Relaxed structures: Im-3m Mo(110) on Fm-3m TiN(100)

4 cells of Mo(110) on 3 of TiN(100), with [001] along [011]; the film is strained by +0.8% and −5.0% in the plane and +1.4% along its normal. The learned potential PET-MAD placed the film on the substrate, for up to three pairs of terminations. DFT then relaxed up to 6 Å on each side of the interface, with the rest of the substrate held and the rest of the film rigid, and the same atoms of each slab alone.

The interface (Mo24N18Ti18), relaxed in r2SCAN+rVV10:
60
Lattice="2.9929 0 0 0 8.9787 0 0 0 38.4" pbc="T T F"
N 0.001 0 7.157
N 0.001 2.993 7.157
N 0.001 5.985 7.157
Ti 1.496 1.494 7.339
Ti 1.496 4.487 7.339
Ti 1.496 7.48 7.339
N 1.496 1.495 9.32
Ti 2.991 2.991 9.34
N 1.496 4.488 9.32
Ti 2.991 5.984 9.34
N 1.496 7.481 9.32
Ti 2.991 8.977 9.34
Ti 1.494 1.496 11.42
N 2.992 2.992 11.45
Ti 1.494 4.489 11.42
N 2.992 5.984 11.45
Ti 1.494 7.482 11.42
N 2.992 8.977 11.45
Ti 2.989 0.003 13.537
N 1.49 1.494 13.533
N 1.49 4.491 13.533
Ti 2.989 5.982 13.537
N 1.488 7.482 13.532
Ti 2.986 2.993 13.551
Ti 1.495 1.515 15.634
Ti 1.495 4.471 15.634
Ti 1.48 7.482 15.629
N 2.983 0.007 15.65
N 2.989 2.993 15.685
N 2.983 5.979 15.65
Ti 2.992 5.997 17.709
N 1.451 7.483 17.739
Ti 2.992 8.969 17.709
N 1.512 1.486 17.822
Ti 2.902 2.993 17.773
N 1.512 4.499 17.824
Mo 1.189 7.483 19.896
Mo 2.346 0.828 20.162
Mo 2.346 5.16 20.162
Mo 0.925 2.994 20.28
Mo 2.476 7.484 22.298
Mo 0.953 0.719 22.352
Mo 2.441 2.995 22.433
Mo 0.954 5.27 22.352
Mo 2.469 0.743 24.623
Mo 0.916 2.995 24.632
Mo 2.469 5.246 24.623
Mo 0.938 7.484 24.601
Mo 0.95 0.75 26.873
Mo 2.446 2.995 26.873
Mo 0.95 5.239 26.873
Mo 2.446 7.484 26.873
Mo 2.449 0.75 29.125
Mo 0.952 2.995 29.125
Mo 2.449 5.239 29.125
Mo 0.952 7.484 29.125
Mo 0.953 0.75 31.29
Mo 2.45 2.994 31.29
Mo 0.953 5.239 31.29
Mo 2.45 7.484 31.29

The strained slab of Im-3m Mo(110) alone (Mo24), relaxed in r2SCAN+rVV10:
24
Lattice="2.9929 0 0 0 8.9787 0 0 0 25.6" pbc="T T F"
Mo 2.013 0.759 7.264
Mo 0.517 3.005 7.264
Mo 2.013 5.248 7.263
Mo 0.516 7.492 7.264
Mo 0.515 0.759 9.409
Mo 2.011 3.004 9.411
Mo 0.514 5.248 9.411
Mo 2.011 7.492 9.41
Mo 2.01 0.76 11.663
Mo 0.515 3.004 11.663
Mo 2.01 5.249 11.663
Mo 0.514 7.494 11.664
Mo 0.513 0.759 13.922
Mo 2.01 3.004 13.922
Mo 0.513 5.249 13.922
Mo 2.01 7.494 13.922
Mo 2.012 0.76 16.174
Mo 0.516 3.004 16.174
Mo 2.012 5.249 16.174
Mo 0.516 7.494 16.174
Mo 0.517 0.759 18.34
Mo 2.013 3.004 18.34
Mo 0.517 5.248 18.34
Mo 2.013 7.493 18.34
